Relaxed structures from a DFT study of the reaction SiH4(g) → SiH3* + H* (dissociative adsorption; SiH3 goes to the N atom and H to the Ga atom) at two bonded surface atoms (bare Ga and bare N) on clean GaN(11-20)

They can include metastable forms and reference structures, such as a clean host or a free molecule. Learned potentials proposed many of the starting structures, and made any amorphous part.

A slab (Ga40H20N40Si), relaxed in r2SCAN+rVV10 with the first 32 atoms held:
101
Lattice="11.0051 0 0 0 10.3482 0 0 0 25" pbc="T T F"
H 3.844 2.071 6
H 9.347 2.071 6
H 1.658 4.658 6
H 7.161 4.658 6
H 3.844 7.245 6
H 9.347 7.245 6
H 1.658 9.832 6
H 7.161 9.832 6
H 1.394 2.281 6.458
H 6.897 2.281 6.458
H 4.109 4.868 6.458
H 9.611 4.868 6.458
H 1.394 7.455 6.458
H 6.897 7.455 6.458
H 4.109 10.042 6.458
H 9.611 10.042 6.458
Ga 0.917 0 7.284
Ga 6.42 0 7.284
N 0.917 1.949 7.284
N 6.42 1.949 7.284
Ga 4.585 2.587 7.284
Ga 10.088 2.587 7.284
N 4.585 4.536 7.284
N 10.088 4.536 7.284
Ga 0.917 5.174 7.284
Ga 6.42 5.174 7.284
N 0.917 7.123 7.284
N 6.42 7.123 7.284
Ga 4.585 7.761 7.284
Ga 10.088 7.761 7.284
N 4.585 9.71 7.284
N 10.088 9.71 7.284
Ga 3.645 0.025 8.869
Ga 9.153 0.03 8.869
N 3.687 1.971 8.891
N 9.191 1.974 8.89
Ga 1.856 2.615 8.871
Ga 7.361 2.618 8.866
N 1.817 4.559 8.888
N 7.312 4.561 8.895
Ga 3.646 5.202 8.869
Ga 9.147 5.199 8.87
N 3.687 7.148 8.891
N 9.189 7.145 8.889
Ga 1.855 7.787 8.872
Ga 7.359 7.786 8.872
N 1.817 9.733 8.892
N 7.32 9.735 8.892
N 10.077 4.566 10.447
N 10.078 9.735 10.449
Ga 0.911 0.026 10.465
Ga 6.4 0.016 10.455
N 0.951 1.976 10.463
N 6.419 1.971 10.464
Ga 4.584 2.627 10.457
Ga 10.119 2.618 10.46
N 4.563 4.571 10.456
Ga 0.908 5.201 10.461
Ga 6.401 5.212 10.474
N 0.94 7.153 10.46
N 6.435 7.162 10.46
Ga 4.596 7.788 10.462
Ga 10.104 7.784 10.458
N 4.564 9.74 10.46
N 9.176 1.962 12.028
Ga 7.39 2.639 12.013
Ga 3.654 0.009 12.105
Ga 9.166 0.021 12.082
N 3.686 1.957 12.089
Ga 1.829 2.609 12.129
N 1.836 4.552 12.068
N 7.33 4.562 12.053
Ga 3.655 5.205 12.105
Ga 9.158 5.186 12.092
N 9.171 7.137 12.061
N 3.674 7.153 12.079
Ga 1.848 7.778 12.112
Ga 7.351 7.759 12.114
N 1.836 9.728 12.084
N 7.34 9.732 12.072
Ga 4.745 2.768 13.432
Ga 0.716 5.298 13.439
Ga 4.796 7.888 13.447
Ga 10.265 7.894 13.443
Ga 0.726 0.148 13.455
Ga 6.276 0.122 13.454
Ga 10.162 2.685 13.551
N 10.057 4.533 13.64
N 4.575 4.558 13.631
Ga 6.329 5.249 13.598
N 0.924 7.112 13.648
N 4.608 9.722 13.65
N 10.065 9.706 13.637
N 0.884 1.958 13.652
N 6.507 2.004 13.708
N 6.451 7.106 13.667
H 8.794 2.009 14.681
H 6.976 4.145 14.83
Si 7.464 2.65 15.25
H 6.68 1.777 16.176
H 8.282 3.401 16.27

A slab (Ga40H20N40Si), relaxed in r2SCAN+rVV10 with the first 32 atoms held:
101
Lattice="11.0051 0 0 0 10.3482 0 0 0 25" pbc="T T F"
H 3.844 2.071 6
H 9.347 2.071 6
H 1.658 4.658 6
H 7.161 4.658 6
H 3.844 7.245 6
H 9.347 7.245 6
H 1.658 9.832 6
H 7.161 9.832 6
H 1.394 2.281 6.458
H 6.897 2.281 6.458
H 4.109 4.868 6.458
H 9.611 4.868 6.458
H 1.394 7.455 6.458
H 6.897 7.455 6.458
H 4.109 10.042 6.458
H 9.611 10.042 6.458
Ga 0.917 0 7.284
Ga 6.42 0 7.284
N 0.917 1.949 7.284
N 6.42 1.949 7.284
Ga 4.585 2.587 7.284
Ga 10.088 2.587 7.284
N 4.585 4.536 7.284
N 10.088 4.536 7.284
Ga 0.917 5.174 7.284
Ga 6.42 5.174 7.284
N 0.917 7.123 7.284
N 6.42 7.123 7.284
Ga 4.585 7.761 7.284
Ga 10.088 7.761 7.284
N 4.585 9.71 7.284
N 10.088 9.71 7.284
Ga 3.646 0.027 8.87
Ga 9.15 0.028 8.87
N 3.686 1.972 8.89
N 9.19 1.974 8.892
Ga 1.855 2.614 8.871
Ga 7.359 2.615 8.87
N 1.817 4.56 8.891
N 7.318 4.56 8.891
Ga 3.648 5.2 8.871
Ga 9.149 5.2 8.87
N 3.687 7.147 8.891
N 9.19 7.146 8.891
Ga 1.856 7.788 8.871
Ga 7.359 7.786 8.871
N 1.815 9.734 8.892
N 7.319 9.733 8.89
Ga 0.904 0.03 10.46
Ga 6.404 0.025 10.456
N 0.936 1.98 10.46
N 6.432 1.977 10.456
Ga 4.594 2.616 10.459
Ga 10.103 2.616 10.464
N 4.568 4.566 10.458
N 10.074 4.567 10.455
Ga 0.908 5.203 10.46
Ga 6.407 5.203 10.464
N 0.937 7.155 10.459
N 6.437 7.154 10.458
Ga 4.599 7.789 10.459
Ga 10.103 7.79 10.458
N 4.565 9.74 10.458
N 10.071 9.741 10.457
Ga 3.648 0.019 12.102
Ga 9.153 0.024 12.097
N 3.667 1.965 12.072
N 9.172 1.969 12.066
Ga 1.843 2.61 12.109
Ga 7.355 2.608 12.083
N 1.838 4.556 12.07
N 7.338 4.553 12.063
Ga 3.66 5.195 12.105
Ga 9.158 5.195 12.095
N 3.672 7.141 12.071
N 9.174 7.143 12.067
Ga 1.854 7.784 12.102
Ga 7.354 7.777 12.102
N 1.83 9.73 12.072
N 7.335 9.726 12.066
Ga 0.732 0.15 13.446
Ga 6.239 0.139 13.437
Ga 4.762 2.735 13.438
Ga 0.737 5.325 13.437
Ga 4.775 7.898 13.443
Ga 10.269 7.908 13.442
Ga 10.237 2.725 13.485
Ga 6.274 5.3 13.486
N 4.583 4.543 13.649
N 10.077 4.555 13.646
N 4.574 9.712 13.649
N 0.918 1.96 13.654
N 6.438 1.955 13.653
N 0.934 7.136 13.652
N 6.442 7.125 13.656
N 10.068 9.719 13.652
H 8.866 2.274 14.988
H 7.388 4.293 14.954
Si 8.005 3.213 15.788
H 6.971 2.449 16.513
H 8.911 3.899 16.739

A slab (Ga40H20N40Si), relaxed in r2SCAN+rVV10 with the first 32 atoms held:
101
Lattice="11.0051 0 0 0 10.3482 0 0 0 25" pbc="T T F"
H 3.844 2.071 6
H 9.347 2.071 6
H 1.658 4.658 6
H 7.161 4.658 6
H 3.844 7.245 6
H 9.347 7.245 6
H 1.658 9.832 6
H 7.161 9.832 6
H 1.394 2.281 6.458
H 6.897 2.281 6.458
H 4.109 4.868 6.458
H 9.611 4.868 6.458
H 1.394 7.455 6.458
H 6.897 7.455 6.458
H 4.109 10.042 6.458
H 9.611 10.042 6.458
Ga 0.917 0 7.284
Ga 6.42 0 7.284
N 0.917 1.949 7.284
N 6.42 1.949 7.284
Ga 4.585 2.587 7.284
Ga 10.088 2.587 7.284
N 4.585 4.536 7.284
N 10.088 4.536 7.284
Ga 0.917 5.174 7.284
Ga 6.42 5.174 7.284
N 0.917 7.123 7.284
N 6.42 7.123 7.284
Ga 4.585 7.761 7.284
Ga 10.088 7.761 7.284
N 4.585 9.71 7.284
N 10.088 9.71 7.284
Ga 3.646 0.027 8.87
Ga 9.15 0.028 8.87
N 3.686 1.972 8.891
N 9.19 1.974 8.892
Ga 1.855 2.614 8.872
Ga 7.359 2.615 8.869
N 1.817 4.56 8.89
N 7.318 4.56 8.891
Ga 3.647 5.201 8.871
Ga 9.149 5.2 8.87
N 3.687 7.147 8.891
N 9.19 7.147 8.891
Ga 1.856 7.788 8.871
Ga 7.359 7.787 8.871
N 1.815 9.734 8.892
N 7.319 9.733 8.89
Ga 0.904 0.03 10.46
Ga 6.404 0.025 10.456
N 0.936 1.981 10.46
N 6.433 1.977 10.456
Ga 4.594 2.616 10.459
Ga 10.102 2.616 10.464
N 4.568 4.566 10.458
N 10.074 4.567 10.455
Ga 0.908 5.203 10.459
Ga 6.407 5.203 10.464
N 0.937 7.155 10.459
N 6.438 7.154 10.458
Ga 4.599 7.788 10.459
Ga 10.103 7.791 10.458
N 4.566 9.74 10.458
N 10.071 9.742 10.457
Ga 3.649 0.019 12.102
Ga 9.153 0.024 12.098
N 3.667 1.965 12.071
N 9.172 1.97 12.067
Ga 1.844 2.611 12.108
Ga 7.355 2.609 12.084
N 1.838 4.556 12.07
N 7.337 4.554 12.061
Ga 3.66 5.195 12.105
Ga 9.157 5.196 12.095
N 3.672 7.141 12.07
N 9.174 7.143 12.067
Ga 1.854 7.784 12.102
Ga 7.354 7.776 12.103
N 1.83 9.73 12.072
N 7.335 9.726 12.067
Ga 6.238 0.139 13.438
Ga 0.732 0.15 13.446
Ga 4.761 2.735 13.439
Ga 0.738 5.326 13.437
Ga 4.775 7.898 13.442
Ga 10.269 7.909 13.442
Ga 10.241 2.727 13.48
Ga 6.276 5.299 13.489
N 4.583 4.543 13.648
N 10.077 4.556 13.647
N 4.573 9.712 13.649
N 0.919 1.961 13.654
N 6.437 1.955 13.653
N 0.934 7.136 13.651
N 6.442 7.125 13.656
N 10.068 9.72 13.652
H 7.374 4.308 14.93
H 8.852 2.293 15.017
Si 7.989 3.247 15.79
H 6.946 2.504 16.523
H 8.882 3.961 16.733
